Relaxed surfaces of AlPd5Te (P4/mmm)

Miller indices refer to the conventional cell with roughly a = 4.0 Å, c = 7.2 Å. A slab's termination, or an adsorbate's site, needn't be the most stable one. Unless it was free, the lattice is the bulk crystal's, which may come from another functional.

A (001) slab (2 Al, 10 Pd and 2 Te atoms), relaxed in RPBE with the first 4 atoms held:
14
Lattice="4.0712 0 0 0 8.1424 0 0 0 21.693" pbc="T T F"
Al 0 0 10.846
Pd 2.036 2.036 10.846
Al 0 4.071 10.846
Pd 2.036 6.107 10.846
Te 2.036 2.036 7.373
Pd 0 2.036 9.029
Pd 2.036 4.147 9.01
Pd 2.036 8.067 9.01
Pd 0 6.107 9.074
Pd 0 2.036 12.619
Pd 2.036 0.076 12.683
Pd 2.036 3.996 12.683
Pd 0 6.107 12.664
Te 2.036 6.107 14.32

A (001) slab with H added as an adsorbate (4 Al, 1 H, 20 Pd and 4 Te atoms), relaxed in RPBE with the first 18 atoms held:
29
Lattice="8.1424 0 0 0 8.1424 0 0 0 21.693" pbc="T T F"
Te 2.036 2.036 6.123
Te 6.107 2.036 6.123
Pd 0 2.036 7.779
Pd 4.071 2.036 7.779
Pd 2.036 4.147 7.76
Pd 6.107 4.147 7.76
Pd 0 6.107 7.824
Pd 4.071 6.107 7.824
Pd 2.036 8.067 7.76
Pd 6.107 8.067 7.76
Al 0 0 9.596
Al 4.071 0 9.596
Pd 2.036 2.036 9.596
Pd 6.107 2.036 9.596
Al 0 4.071 9.596
Al 4.071 4.071 9.596
Pd 2.036 6.107 9.596
Pd 6.107 6.107 9.596
Pd 2.036 0.075 11.431
Pd 4.088 2.036 11.398
Pd 8.126 2.036 11.398
Pd 2.036 3.997 11.431
Pd 4.077 6.107 11.416
Pd 8.137 6.107 11.416
Pd 6.107 0.08 11.476
Pd 6.107 3.992 11.476
H 6.107 2.036 11.753
Te 2.036 6.107 13.073
Te 6.107 6.107 13.089

A (001) slab with H added as an adsorbate (4 Al, 1 H, 20 Pd and 4 Te atoms), relaxed in RPBE with the first 18 atoms held:
29
Lattice="8.1424 0 0 0 8.1424 0 0 0 21.693" pbc="T T F"
Te 2.036 2.036 6.123
Te 6.107 2.036 6.123
Pd 0 2.036 7.779
Pd 4.071 2.036 7.779
Pd 2.036 4.147 7.76
Pd 6.107 4.147 7.76
Pd 0 6.107 7.824
Pd 4.071 6.107 7.824
Pd 2.036 8.067 7.76
Pd 6.107 8.067 7.76
Al 0 0 9.596
Al 4.071 0 9.596
Pd 2.036 2.036 9.596
Pd 6.107 2.036 9.596
Al 0 4.071 9.596
Al 4.071 4.071 9.596
Pd 2.036 6.107 9.596
Pd 6.107 6.107 9.596
Pd 4.071 1.671 11.423
Pd 1.623 0.071 11.547
Pd 6.519 0.071 11.547
Pd 0 2.486 11.533
Pd 2.402 4.006 11.483
Pd 5.741 4.006 11.483
Pd 0 5.708 11.526
Pd 4.071 6.49 11.495
H 0 0.751 12.088
Te 2.06 6.07 13.139
Te 6.083 6.07 13.139

A (001) slab (4 Al, 20 Pd and 4 Te atoms), relaxed in RPBE with the first 18 atoms held:
28
Lattice="8.1424 0 0 0 8.1424 0 0 0 21.693" pbc="T T F"
Te 2.036 2.036 6.123
Te 6.107 2.036 6.123
Pd 0 2.036 7.779
Pd 4.071 2.036 7.779
Pd 2.036 4.147 7.76
Pd 6.107 4.147 7.76
Pd 0 6.107 7.824
Pd 4.071 6.107 7.824
Pd 2.036 8.067 7.76
Pd 6.107 8.067 7.76
Al 0 0 9.596
Al 4.071 0 9.596
Pd 2.036 2.036 9.596
Pd 6.107 2.036 9.596
Al 0 4.071 9.596
Al 4.071 4.071 9.596
Pd 2.036 6.107 9.596
Pd 6.107 6.107 9.596
Pd 2.036 0.073 11.436
Pd 6.107 0.072 11.433
Pd 0 2.036 11.369
Pd 4.071 2.036 11.369
Pd 2.036 3.999 11.436
Pd 6.107 3.999 11.433
Pd 0.001 6.107 11.418
Pd 4.07 6.107 11.418
Te 2.036 6.107 13.078
Te 6.107 6.107 13.074
